Relaxed surfaces of Hf3Rh2Bi2 (I4/mmm)

Miller indices refer to the conventional cell with roughly a = 3.3 Å, c = 25.9 Å. A slab's termination, or an adsorbate's site, needn't be the most stable one. Unless it was free, the lattice is the bulk crystal's, which may come from another functional.

A (001) slab (2 Bi, 3 Hf and 2 Rh atoms), relaxed in r2SCAN:
7
Lattice="3.2386 0 0 0 3.2386 0 0 0 26.1382" pbc="T T F"
Bi 0 0 7.488
Hf 1.619 1.619 9.801
Rh 0 0 11.475
Hf 1.619 1.619 13.069
Rh 0 0 14.664
Hf 1.619 1.619 16.338
Bi 0 0 18.65
